Relaxed structures from a DFT study of the aqueous equilibrium [Ni(H2O)6]²⁺ + C6H4NO2⁻ ⇌ [Ni(C6H4NO2)(H2O)4]⁺ + 2 H2O; ligand, in any protonation state: picolinate

They can include metastable forms and fragments. Learned potentials proposed many of the starting structures.

A dissolved species (6 C, 12 H, 1 N, 1 Ni and 6 O atoms, charge +1, triplet), relaxed in B3LYP-D4 in a continuum of water:
26
pbc="F F F"
Ni 0.826 0.128 0.992
N -0.395 -0.067 -0.639
C -0.192 0.407 -1.873
C -1.118 0.204 -2.898
C -2.283 -0.512 -2.618
C -2.486 -1.005 -1.327
C -1.515 -0.762 -0.358
C -1.642 -1.255 1.074
O -0.671 -0.955 1.85
O -2.648 -1.903 1.409
H 0.734 0.961 -2.04
H -0.921 0.605 -3.893
H -3.027 -0.686 -3.398
H -3.381 -1.57 -1.065
O 2.363 1.279 0.129
O 1.889 -1.629 0.468
O -0.083 1.974 1.502
O 1.928 0.137 2.783
H 2.432 0.952 2.941
H 2.039 2.085 -0.306
H 2.795 -1.652 0.815
H -1.051 1.913 1.538
H 0.181 2.292 2.381
H 1.979 -1.762 -0.489
H 2.866 0.807 -0.554
H 1.379 0.016 3.575

A dissolved species (6 C, 12 H, 1 N, 1 Ni and 6 O atoms, charge +1, triplet), relaxed in B3LYP-D4 in a continuum of water:
26
pbc="F F F"
Ni 1.138 -0.473 -0.124
N -0.708 0.404 0.001
C -1.005 1.703 -0.115
C -2.318 2.166 -0.011
C -3.339 1.244 0.218
C -3.019 -0.111 0.338
C -1.685 -0.495 0.223
C -1.236 -1.942 0.341
O 0.022 -2.142 0.214
O -2.08 -2.829 0.549
H -0.17 2.383 -0.294
H -2.525 3.233 -0.111
H -4.377 1.575 0.304
H -3.786 -0.865 0.518
O 2.238 1.291 -0.463
O 1.476 -0.162 1.947
O 2.909 -1.596 -0.271
O 0.934 -0.688 -2.223
H 2.857 -2.463 0.165
H 2.969 1.199 -1.095
H 2.246 -0.654 2.276
H 0.625 0.12 -2.665
H 1.766 -0.919 -2.668
H 2.641 1.651 0.344
H 0.733 -0.465 2.494
H 3.693 -1.166 0.108

A dissolved species (6 C, 12 H, 1 N, 1 Ni and 6 O atoms, charge +1, triplet), relaxed in B3LYP-D4 in a continuum of water:
26
pbc="F F F"
Ni -0.185 -0.748 -0.97
N 0.174 0.512 0.603
C -0.016 1.835 0.649
C 0.264 2.576 1.799
C 0.755 1.911 2.924
C 0.95 0.528 2.865
C 0.646 -0.141 1.682
C 0.821 -1.642 1.52
O 0.498 -2.116 0.377
O 1.253 -2.312 2.473
H -0.401 2.308 -0.256
H 0.098 3.654 1.803
H 0.984 2.462 3.838
H 1.33 -0.031 3.72
O -0.436 -2.233 -2.435
O -0.878 0.711 -2.323
O 1.772 -0.443 -1.725
O -2.186 -1.042 -0.33
H -1.212 -2.111 -3.005
H -0.532 -3.124 -2.06
H -1.82 0.626 -2.543
H -0.414 0.708 -3.176
H 2.047 0.489 -1.717
H 1.878 -0.73 -2.647
H -2.761 -1.424 -1.012
H -2.629 -0.223 -0.054

A dissolved species with 12 outer waters (6 C, 36 H, 1 N, 1 Ni and 18 O atoms, charge +1, triplet), relaxed in B3LYP-D4 in a continuum of water:
62
pbc="F F F"
Ni 0.346 1.124 -0.208
N 0.873 2.483 1.249
C 1.047 3.799 1.101
C 1.409 4.618 2.173
C 1.595 4.039 3.429
C 1.414 2.661 3.575
C 1.049 1.915 2.457
C 0.819 0.422 2.516
O 0.431 -0.122 1.427
O 1.019 -0.193 3.58
H 0.893 4.203 0.099
H 1.539 5.689 2.016
H 1.878 4.653 4.287
H 1.549 2.166 4.536
O -0.028 -0.342 -1.654
O 0.301 2.533 -1.789
O 2.421 0.713 -0.601
O -1.713 1.451 0.141
H -0.971 -0.377 -1.965
H 0.199 -1.273 -1.389
H -0.604 2.53 -2.181
H 0.89 2.223 -2.501
H 3.023 1.385 -0.243
H 2.542 0.727 -1.582
H -2.211 0.601 0.262
H -2.106 1.857 -0.665
O 2.236 -2.609 2.893
H 1.792 -1.787 3.202
H 2.495 -2.403 1.968
O -2.631 -2.747 -3.932
H -2.633 -2.574 -4.886
H -1.754 -3.168 -3.746
O 1.95 0.668 -3.269
H 1.194 0.113 -2.968
H 2.366 0.199 -4.007
O 0.052 -4.25 2.949
H 0.889 -3.716 2.968
H -0.244 -4.288 3.871
O -0.237 -3.92 -3.297
H 0.457 -3.737 -3.948
H 0.108 -3.559 -2.444
O -2.176 3.051 2.386
H -3.138 3.072 2.488
H -2.023 2.49 1.592
O 2.909 -1.938 0.227
H 3.785 -2.202 -0.091
H 2.811 -0.99 -0.021
O 0.575 -2.862 -0.91
H -0.04 -2.842 -0.135
H 1.468 -2.676 -0.538
O -2.615 -0.492 -2.413
H -2.942 -0.749 -1.522
H -2.68 -1.296 -2.988
O -3.062 -0.91 0.292
H -3.888 -0.955 0.796
H -2.443 -1.562 0.708
O -1.022 -2.397 1.237
H -0.794 -3.071 1.92
H -0.457 -1.609 1.435
O -2.333 2.21 -2.43
H -3.029 2.754 -2.827
H -2.551 1.267 -2.629
